Relaxed structures: Pnma Ca2Si(001) on Fm-3m NaH(100)

3 cells of Ca2Si(001) on 10 of NaH(100), with [100] along [01-3]; the film is strained by +4.3% and −0.9% in the plane and −1.3% along its normal. The learned potential PET-MAD placed the film on the substrate, for up to three pairs of terminations. DFT then relaxed up to 6 Å on each side of the interface, with the rest of the substrate held and the rest of the film rigid, and the same atoms of each slab alone.

The interface (60 Ca, 80 H, 80 Na and 30 Si atoms), relaxed in r2SCAN+rVV10:
250
Lattice="3.3651 6.7302 0 -13.4605 6.7302 0 0 0 53.76" pbc="T T F"
H -0.002 0.004 7.051
Na -1.68 1.683 7.072
H -6.732 3.369 7.051
H -3.367 3.369 7.051
H -0.002 3.369 7.051
Na -8.41 5.048 7.072
Na -5.045 5.048 7.072
Na -1.68 5.048 7.072
Na 1.685 5.048 7.072
H -10.097 6.734 7.051
H -6.732 6.734 7.051
H -3.367 6.734 7.051
H -0.002 6.734 7.051
Na -11.775 8.413 7.072
Na -8.41 8.413 7.072
Na -5.045 8.413 7.072
Na -1.68 8.413 7.072
H -10.097 10.099 7.051
H -6.732 10.099 7.051
Na -8.41 11.778 7.072
H -1.68 1.69 9.447
Na -6.72 3.372 9.441
Na -3.355 3.372 9.441
Na 0.01 3.372 9.441
H -8.41 5.055 9.447
H -5.045 5.055 9.447
H -1.68 5.055 9.447
H 1.685 5.055 9.447
Na -13.45 6.737 9.441
Na -10.085 6.737 9.441
Na -6.72 6.737 9.441
Na -3.355 6.737 9.441
Na 0.01 6.737 9.441
H -11.775 8.42 9.447
H -8.41 8.42 9.447
H -5.045 8.42 9.447
H -1.68 8.42 9.447
Na -10.085 10.102 9.441
Na -6.72 10.102 9.441
H -8.41 11.785 9.447
H 0 0 11.815
Na -1.683 1.683 11.815
H -6.73 3.365 11.815
H -3.365 3.365 11.815
H 0 3.365 11.815
Na -8.413 5.048 11.815
Na -5.048 5.048 11.815
Na -1.683 5.048 11.815
Na 1.683 5.048 11.815
H -10.095 6.73 11.815
H -6.73 6.73 11.815
H -3.365 6.73 11.815
H 0 6.73 11.815
Na -11.778 8.413 11.815
Na -8.413 8.413 11.815
Na -5.048 8.413 11.815
Na -1.683 8.413 11.815
H -10.095 10.095 11.815
H -6.73 10.095 11.815
Na -8.413 11.778 11.815
Na 0 0 14.194
H -1.683 1.683 14.194
Na -6.73 3.365 14.194
Na -3.365 3.365 14.194
Na 0 3.365 14.194
H -8.413 5.048 14.194
H -5.048 5.048 14.194
H -1.683 5.048 14.194
H 1.683 5.048 14.194
Na -10.095 6.73 14.194
Na -6.73 6.73 14.194
Na -3.365 6.73 14.194
Na 0 6.73 14.194
H -11.778 8.413 14.194
H -8.413 8.413 14.194
H -5.048 8.413 14.194
H -1.683 8.413 14.194
Na -10.095 10.095 14.194
Na -6.73 10.095 14.194
H -8.413 11.778 14.194
H 0 0 16.574
Na -1.683 1.683 16.574
H -6.73 3.365 16.574
H -3.365 3.365 16.574
H 0 3.365 16.574
Na -8.413 5.048 16.574
Na -5.048 5.048 16.574
Na -1.683 5.048 16.574
Na 1.683 5.048 16.574
H -10.095 6.73 16.574
H -6.73 6.73 16.574
H -3.365 6.73 16.574
H 0 6.73 16.574
Na -11.778 8.413 16.574
Na -8.413 8.413 16.574
Na -5.048 8.413 16.574
Na -1.683 8.413 16.574
H -10.095 10.095 16.574
H -6.73 10.095 16.574
Na -8.413 11.778 16.574
Na 0 0 18.953
H -1.683 1.683 18.953
Na -6.73 3.365 18.953
Na -3.365 3.365 18.953
Na 0 3.365 18.953
H -8.413 5.048 18.953
H -5.048 5.048 18.953
H -1.683 5.048 18.953
H 1.683 5.048 18.953
Na -10.095 6.73 18.953
Na -6.73 6.73 18.953
Na -3.365 6.73 18.953
Na 0 6.73 18.953
H -11.778 8.413 18.953
H -8.413 8.413 18.953
H -5.048 8.413 18.953
H -1.683 8.413 18.953
Na -10.095 10.095 18.953
Na -6.73 10.095 18.953
H -8.413 11.778 18.953
H -3.345 3.391 21.147
Na -1.733 1.751 21.197
Na 1.705 5.07 21.188
H 0.046 3.474 21.281
Na -1.719 5.014 21.269
H 3.305 6.744 21.269
Na -11.807 8.399 21.259
H -10.121 10.101 21.327
Na -5.021 5.011 21.388
H 0.019 6.63 21.368
H -3.31 6.768 21.424
Na -1.567 8.423 21.391
H -3.31 10.005 21.382
Na -8.497 11.835 21.373
H -6.747 6.721 21.511
Na -8.4 8.356 21.461
Na -5.07 8.448 21.517
H -6.861 10.118 21.489
Na -8.366 4.924 21.576
H -10.078 6.673 21.581
H -1.755 1.86 23.273
H -11.874 8.538 23.421
Na -0.099 3.329 23.597
H -4.752 4.893 23.585
Na -10.38 10.076 23.631
Na -3.219 6.491 23.718
Na 0.355 6.732 23.725
Na -0.098 0.509 23.81
H -9.078 11.957 23.819
H -4.963 10.447 23.926
Na -6.128 3.169 23.953
H -1.463 8.067 23.971
Na -7.223 10.589 24
Na -10.458 6.988 24.132
H -1.33 5.126 24.413
H -8.649 8.773 24.423
Na -3.051 3.338 24.621
H 1.571 4.705 24.639
Na -6.718 6.025 24.746
H -4.634 7.545 25.128
Ca -5.156 9.658 26.204
Ca -9.931 12.021 26.179
Ca -1.115 7.63 26.327
Si -1.321 1.276 26.688
Ca 0.106 4.114 26.727
Si -10.207 5.659 26.744
Ca -8.85 8.425 26.85
Si -5.686 3.582 26.97
Ca -4.409 6.254 27.067
Ca -12.126 7.629 28.225
Ca -3.061 3.134 28.351
Ca -7.652 5.361 28.368
Si -1.78 5.806 28.528
Si -6.332 8.048 28.51
Si -10.783 10.281 28.45
Ca 1.34 6.468 29.224
Ca -7.65 10.92 29.201
Ca -3.114 8.744 29.367
Ca -0.295 3.115 30.468
Ca -4.819 5.327 30.498
Ca -9.327 7.61 30.485
Si -3.467 2.434 31.215
Si -7.954 4.678 31.215
Si -12.441 6.921 31.215
Ca -1.465 6.454 31.383
Ca -5.952 8.698 31.383
Ca -10.439 10.941 31.383
Ca 1.836 7.434 32.771
Ca -2.651 9.678 32.771
Ca -7.137 11.921 32.771
Si 0.477 4.726 32.938
Si -4.01 6.97 32.938
Si -8.497 9.213 32.938
Ca -2.675 4.027 33.679
Ca -7.162 6.271 33.679
Ca -11.648 8.514 33.679
Ca -0.989 7.393 34.917
Ca -5.476 9.636 34.917
Ca -9.963 11.88 34.917
Si -1.203 1.361 35.657
Si -5.69 3.604 35.657
Si -10.177 5.848 35.657
Ca 0.153 4.074 35.824
Ca -4.334 6.318 35.824
Ca -8.82 8.561 35.824
Ca -3.146 3.093 37.215
Ca -7.633 5.337 37.215
Ca -12.12 7.58 37.215
Si -1.786 5.802 37.381
Si -6.272 8.045 37.381
Si -10.759 10.288 37.381
Ca 1.361 6.497 38.122
Ca -3.126 8.741 38.122
Ca -7.613 10.984 38.122
Ca -0.324 3.134 39.361
Ca -4.81 5.378 39.361
Ca -9.297 7.621 39.361
Si -3.467 2.434 40.1
Si -7.954 4.678 40.1
Si -12.441 6.921 40.1
Ca -1.465 6.454 40.268
Ca -5.952 8.698 40.268
Ca -10.439 10.941 40.268
Ca 1.836 7.434 41.656
Ca -2.651 9.678 41.656
Ca -7.137 11.921 41.656
Si 0.477 4.726 41.823
Si -4.01 6.97 41.823
Si -8.497 9.213 41.823
Ca -2.649 4.071 42.549
Ca -7.136 6.314 42.549
Ca -11.623 8.558 42.549
Ca -0.965 7.44 43.79
Ca -5.452 9.683 43.79
Ca -9.939 11.927 43.79
Si -1.224 1.318 44.605
Si -5.71 3.562 44.605
Si -10.197 5.805 44.605
Ca 0.11 3.985 44.676
Ca -4.377 6.229 44.676
Ca -8.864 8.472 44.676
Si -1.745 5.882 46.141
Si -6.232 8.126 46.141
Si -10.719 10.369 46.141
Ca -3.062 3.256 46.158
Ca -7.549 5.499 46.158
Ca -12.036 7.743 46.158
Ca 1.195 6.151 46.795
Ca -3.291 8.395 46.795
Ca -7.778 10.638 46.795

The strained slab of Pnma Ca2Si(001) alone (60 Ca and 30 Si atoms), relaxed in r2SCAN+rVV10:
90
Lattice="3.3651 6.7302 0 -13.4605 6.7302 0 0 0 33.6" pbc="T T F"
Ca -0.826 7.726 6.511
Ca -5.313 9.97 6.51
Ca -9.799 12.213 6.511
Ca 0.063 3.896 7.14
Ca -4.423 6.14 7.14
Ca -8.91 8.383 7.139
Si -1.263 1.242 7.179
Si -5.75 3.486 7.178
Si -10.236 5.729 7.179
Ca -3.116 3.143 8.642
Ca -7.603 5.387 8.642
Ca -12.09 7.63 8.642
Si -1.781 5.818 8.7
Si -6.268 8.062 8.699
Si -10.754 10.305 8.699
Ca 1.322 6.414 9.524
Ca -3.166 8.659 9.524
Ca -7.652 10.902 9.524
Ca -0.355 3.055 10.775
Ca -4.841 5.298 10.775
Ca -9.329 7.542 10.775
Si -3.481 2.402 11.495
Si -7.968 4.645 11.495
Si -12.455 6.888 11.495
Ca -1.479 6.422 11.663
Ca -5.966 8.665 11.663
Ca -10.453 10.909 11.663
Ca 1.822 7.402 13.051
Ca -2.665 9.645 13.051
Ca -7.151 11.888 13.051
Si 0.463 4.694 13.218
Si -4.024 6.937 13.218
Si -8.511 9.181 13.218
Ca -2.688 3.995 13.96
Ca -7.175 6.238 13.96
Ca -11.662 8.482 13.96
Ca -1.003 7.36 15.197
Ca -5.49 9.604 15.197
Ca -9.976 11.847 15.197
Si -1.217 1.328 15.937
Si -5.704 3.572 15.937
Si -10.191 5.815 15.937
Ca 0.139 4.042 16.105
Ca -4.347 6.285 16.105
Ca -8.834 8.528 16.105
Ca -3.16 3.061 17.495
Ca -7.647 5.304 17.495
Ca -12.133 7.548 17.495
Si -1.799 5.769 17.661
Si -6.286 8.012 17.661
Si -10.773 10.256 17.661
Ca 1.347 6.465 18.402
Ca -3.14 8.708 18.402
Ca -7.627 10.951 18.402
Ca -0.337 3.102 19.641
Ca -4.824 5.345 19.641
Ca -9.311 7.589 19.641
Si -3.481 2.402 20.38
Si -7.968 4.645 20.38
Si -12.455 6.888 20.38
Ca -1.479 6.422 20.548
Ca -5.966 8.665 20.548
Ca -10.453 10.909 20.548
Ca 1.822 7.402 21.936
Ca -2.665 9.645 21.936
Ca -7.151 11.888 21.936
Si 0.463 4.694 22.103
Si -4.024 6.937 22.103
Si -8.511 9.181 22.103
Ca -2.663 4.038 22.829
Ca -7.149 6.282 22.829
Ca -11.636 8.525 22.829
Ca -0.979 7.407 24.07
Ca -5.466 9.651 24.07
Ca -9.953 11.894 24.07
Si -1.238 1.286 24.885
Si -5.724 3.529 24.885
Si -10.211 5.773 24.885
Ca 0.096 3.953 24.956
Ca -4.391 6.196 24.956
Ca -8.878 8.439 24.956
Ca -3.076 3.223 26.438
Ca -7.563 5.467 26.438
Si -1.759 5.849 26.421
Ca -12.05 7.71 26.438
Si -6.246 8.093 26.421
Si -10.733 10.336 26.421
Ca 1.181 6.119 27.076
Ca -3.305 8.362 27.076
Ca -7.792 10.605 27.076
